Relaxed structures: Fm-3m BaSe(100) on I41/a CaWO4(001)

5 cells of BaSe(100) on 4 of CaWO4(001), with [031] along [100]; the film is strained by −0.1% and −0.1% in the plane and +0.3% along its normal. The learned potential PET-MAD placed the film on the substrate, for up to three pairs of terminations. DFT then relaxed up to 6 Å on each side of the interface, with the rest of the substrate held and the rest of the film rigid, and the same atoms of each slab alone.

The interface (30 Ba, 28 Ca, 112 O, 30 Se and 28 W atoms), relaxed in r2SCAN+rVV10:
228
Lattice="10.4434 0 0 0 10.4434 0 0 0 51.2" pbc="T T F"
O 4.329 1.166 6.615
O 9.551 1.166 6.615
O 0.888 4.069 6.615
O 6.109 4.069 6.615
O 4.329 6.388 6.615
O 9.551 6.388 6.615
O 0.888 9.291 6.615
O 6.109 9.291 6.615
W 5.217 0.004 7.6
W 10.439 0.004 7.6
Ca 2.607 2.612 7.623
Ca 7.828 2.612 7.623
W 5.217 5.226 7.6
W 10.439 5.226 7.6
Ca 2.607 7.833 7.623
Ca 7.828 7.833 7.623
O 1.287 0.911 8.502
O 6.509 0.911 8.502
O 3.929 4.314 8.499
O 9.15 4.314 8.499
O 1.287 6.133 8.502
O 6.509 6.133 8.502
O 3.929 9.536 8.499
O 9.15 9.536 8.499
O 3.968 1.751 9.413
O 9.19 1.751 9.413
O 1.252 3.473 9.415
O 6.474 3.473 9.415
O 3.968 6.973 9.413
O 9.19 6.973 9.413
O 1.252 8.695 9.415
O 6.474 8.695 9.415
Ca 2.609 0.001 10.354
Ca 7.831 0.001 10.354
W -0.001 2.611 10.362
W 5.221 2.611 10.362
Ca 2.609 5.222 10.354
Ca 7.831 5.222 10.354
W -0.001 7.832 10.362
W 5.221 7.832 10.362
O 0.816 1.363 11.341
O 6.038 1.363 11.341
O 4.404 3.86 11.341
O 9.626 3.86 11.341
O 0.816 6.584 11.341
O 6.038 6.584 11.341
O 4.404 9.082 11.341
O 9.626 9.082 11.341
O 3.429 1.351 12.227
O 8.651 1.351 12.227
O 1.793 3.87 12.227
O 7.014 3.87 12.227
O 3.429 6.573 12.227
O 8.651 6.573 12.227
O 1.793 9.092 12.227
O 7.014 9.092 12.227
Ca 0 0 13.204
Ca 5.222 0 13.204
W 2.611 2.611 13.204
W 7.832 2.611 13.204
Ca 0 5.222 13.204
Ca 5.222 5.222 13.204
W 2.611 7.832 13.204
W 7.832 7.832 13.204
O 1.351 1.793 14.182
O 6.573 1.793 14.182
O 3.87 3.429 14.182
O 9.092 3.429 14.182
O 1.351 7.014 14.182
O 6.573 7.014 14.182
O 3.87 8.651 14.182
O 9.092 8.651 14.182
O 3.87 0.818 15.041
O 9.092 0.818 15.041
O 1.351 4.404 15.041
O 6.573 4.404 15.041
O 3.87 6.04 15.041
O 9.092 6.04 15.041
O 1.351 9.625 15.041
O 6.573 9.625 15.041
W 2.611 0 16.019
W 7.832 0 16.019
Ca 0 2.611 16.019
Ca 5.222 2.611 16.019
W 2.611 5.222 16.019
W 7.832 5.222 16.019
Ca 0 7.832 16.019
Ca 5.222 7.832 16.019
O 1.793 1.26 16.997
O 7.014 1.26 16.997
O 3.429 3.962 16.997
O 8.651 3.962 16.997
O 1.793 6.481 16.997
O 7.014 6.481 16.997
O 3.429 9.184 16.997
O 8.651 9.184 16.997
O 4.404 1.26 17.856
O 9.625 1.26 17.856
O 0.818 3.962 17.856
O 6.04 3.962 17.856
O 4.404 6.481 17.856
O 9.625 6.481 17.856
O 0.818 9.184 17.856
O 6.04 9.184 17.856
W 0 0 18.834
W 5.222 0 18.834
Ca 2.611 2.611 18.834
Ca 7.832 2.611 18.834
W 0 5.222 18.834
W 5.222 5.222 18.834
Ca 2.611 7.832 18.834
Ca 7.832 7.832 18.834
O 1.26 0.818 19.811
O 6.481 0.818 19.811
O 3.962 4.404 19.811
O 9.184 4.404 19.811
O 1.26 6.04 19.811
O 6.481 6.04 19.811
O 3.962 9.625 19.811
O 9.184 9.625 19.811
O 4.021 1.772 20.651
O 9.245 1.789 20.718
O 1.199 3.432 20.718
O 6.423 3.449 20.651
O 3.956 7.014 20.687
O 9.175 7.029 20.691
O 1.268 8.636 20.692
O 6.488 8.651 20.688
Ca 7.795 5.283 21.639
Ca 2.649 10.381 21.64
W 0.001 2.61 21.744
W 5.222 2.61 21.671
Ca 2.594 5.226 21.66
W 0 7.832 21.659
W 5.222 7.832 21.658
Ca 7.85 10.438 21.66
O 0.96 1.355 22.64
O 6.181 1.407 22.617
O 4.263 3.814 22.616
O 9.484 3.864 22.639
O 0.807 6.56 22.624
O 6.04 6.593 22.646
O 4.404 9.072 22.646
O 9.637 9.104 22.624
O 3.615 1.235 23.328
O 6.83 3.986 23.329
O 8.837 1.393 23.489
O 1.607 3.826 23.488
O 3.457 6.493 23.519
O 6.987 9.171 23.521
O 8.68 6.622 23.623
O 1.764 9.041 23.626
W 2.608 2.465 24.214
W 7.838 2.756 24.215
Ca 10.39 5.233 24.395
Ca 0.054 10.431 24.398
Ca 5.312 0.053 24.504
Ca 5.133 5.167 24.501
W 2.627 7.735 24.528
W 7.816 7.926 24.526
O 1.643 1.486 25.324
O 6.662 2.011 25.27
O 3.784 3.212 25.268
O 8.805 3.735 25.324
O 6.517 7.159 25.444
O 3.927 8.498 25.445
O 1.481 6.741 25.471
O 8.964 8.917 25.471
Se 6.131 0.4 27.832
Se 4.307 4.807 27.84
Ba 3.037 1.646 27.913
Ba 7.402 3.56 27.912
Ba 5.22 7.825 27.919
Se 10.44 2.6 28.08
Ba 1.131 5.828 28.127
Se 8.473 6.643 28.055
Se 1.966 9.006 28.055
Ba 9.308 9.82 28.128
Ba 6.224 0.5 31.24
Se 3.139 1.602 31.241
Se 7.3 3.602 31.24
Ba 4.216 4.705 31.241
Ba 10.441 2.602 31.293
Se 1.085 5.75 31.324
Ba 8.347 6.737 31.281
Se 5.22 7.824 31.26
Ba 2.092 8.91 31.281
Se 9.353 9.896 31.325
Se 6.264 0.513 34.581
Ba 3.131 1.558 34.581
Se 10.441 2.602 34.581
Ba 7.308 3.646 34.581
Se 4.175 4.691 34.581
Ba 1.042 5.735 34.581
Se 8.352 6.779 34.581
Ba 5.219 7.824 34.581
Se 2.086 8.868 34.581
Ba 9.397 9.912 34.581
Ba 6.264 0.513 37.895
Se 3.131 1.558 37.895
Ba 10.441 2.602 37.895
Se 7.308 3.646 37.895
Ba 4.175 4.691 37.895
Se 1.042 5.735 37.895
Ba 8.352 6.779 37.895
Se 5.219 7.824 37.895
Ba 2.086 8.868 37.895
Se 9.397 9.912 37.895
Se 6.266 0.514 41.209
Ba 3.135 1.558 41.215
Se 0 2.602 41.209
Ba 7.312 3.647 41.215
Se 4.177 4.691 41.209
Ba 1.046 5.736 41.215
Se 8.354 6.78 41.209
Ba 5.223 7.824 41.215
Se 2.088 8.868 41.209
Ba 9.401 9.913 41.215
Ba 6.267 0.509 44.445
Ba 0.001 2.598 44.445
Ba 4.178 4.687 44.445
Ba 8.355 6.775 44.445
Ba 2.089 8.864 44.445
Se 3.135 1.555 44.469
Se 7.312 3.643 44.469
Se 1.046 5.732 44.469
Se 5.223 7.821 44.469
Se 9.401 9.91 44.469

The strained slab of Fm-3m BaSe(100) alone (30 Ba and 30 Se atoms), relaxed in r2SCAN+rVV10:
60
Lattice="10.4434 0 0 0 10.4434 0 0 0 30.24" pbc="T T F"
Se 6.265 0.512 6.888
Ba 3.136 1.554 6.915
Se 0 2.6 6.888
Ba 7.314 3.642 6.912
Se 4.176 4.689 6.888
Ba 1.044 5.729 6.914
Se 8.355 6.776 6.886
Ba 5.218 7.817 6.91
Se 2.089 8.866 6.888
Ba 9.399 9.908 6.913
Ba 6.262 0.513 10.144
Ba 10.439 2.602 10.144
Se 7.306 3.647 10.149
Ba 4.175 4.69 10.144
Ba 8.352 6.779 10.144
Se 5.218 7.824 10.149
Ba 2.085 8.869 10.145
Se 3.129 1.559 10.152
Se 1.04 5.736 10.15
Se 9.396 9.913 10.15
Se 6.262 0.514 13.465
Ba 3.129 1.559 13.465
Se 10.439 2.603 13.465
Ba 7.306 3.647 13.465
Se 4.173 4.692 13.465
Ba 1.04 5.736 13.465
Se 8.35 6.78 13.465
Ba 5.217 7.825 13.465
Se 2.084 8.869 13.465
Ba 9.395 9.913 13.465
Ba 6.262 0.514 16.779
Se 3.129 1.559 16.779
Ba 10.439 2.603 16.779
Se 7.306 3.647 16.779
Ba 4.173 4.692 16.779
Se 1.04 5.736 16.779
Ba 8.35 6.78 16.779
Se 5.217 7.825 16.779
Ba 2.084 8.869 16.779
Se 9.395 9.913 16.779
Se 6.263 0.514 20.094
Ba 3.132 1.559 20.099
Se 10.441 2.603 20.094
Ba 7.31 3.648 20.099
Se 4.175 4.692 20.094
Ba 1.044 5.736 20.099
Se 8.352 6.78 20.094
Ba 5.221 7.825 20.099
Se 2.086 8.869 20.094
Ba 9.399 9.914 20.099
Ba 6.265 0.51 23.329
Ba 10.442 2.599 23.329
Ba 4.176 4.687 23.329
Ba 8.353 6.776 23.329
Ba 2.087 8.865 23.329
Se 3.133 1.556 23.354
Se 7.31 3.644 23.354
Se 1.044 5.733 23.354
Se 5.221 7.822 23.354
Se 9.399 9.91 23.354
